Relaxed point defects in Y2NiIn (Cmcm)

Each is one defect in a periodic cell, named by the atoms that it adds and removes. Nearby atoms may have rearranged, and its site needn't be the most stable one. Unless it was free, the lattice is the bulk crystal's, which may come from another functional.

One interstitial H atom (HIn8Ni8Y16, net moment 1 μB), relaxed in r2SCAN with the lattice free:
33
Lattice="-0.0001 26.5097 3.8201 3.7323 -26.5097 -0.0001 -0.0001 53.0195 0.0002" pbc="T T T"
Y 0.022 7.858 0.95
Y 0.022 11.672 0.95
Y 1.888 21.114 0.931
Y 1.888 24.935 0.944
Ni 0.022 27.253 0.95
In 0.022 30.11 0.95
Y 0.022 34.368 0.95
Y 0.022 38.182 0.95
Ni 1.888 40.502 0.947
In 1.888 43.351 0.94
Ni 0.022 53.763 0.95
In 0.022 56.62 0.95
Y 1.888 -5.396 0.968
Y 1.888 -1.574 0.955
Ni 1.888 13.992 0.953
In 1.888 16.841 0.959
In 1.888 9.733 2.86
Ni 1.888 12.591 2.86
In 0.039 23.002 2.86
Ni 0.026 25.852 2.86
Y 1.888 28.173 2.86
Y 1.888 31.986 2.86
In 1.888 36.245 2.86
Ni 1.888 39.099 2.86
Y 0.025 41.419 2.86
Y 0.029 45.237 2.86
H 1.888 46.445 2.86
In 0.004 49.512 2.86
Ni 0.017 52.362 2.86
Y 1.888 54.682 2.86
Y 1.888 58.495 2.86
Y 0.019 67.929 2.86
Y 0.014 71.747 2.86
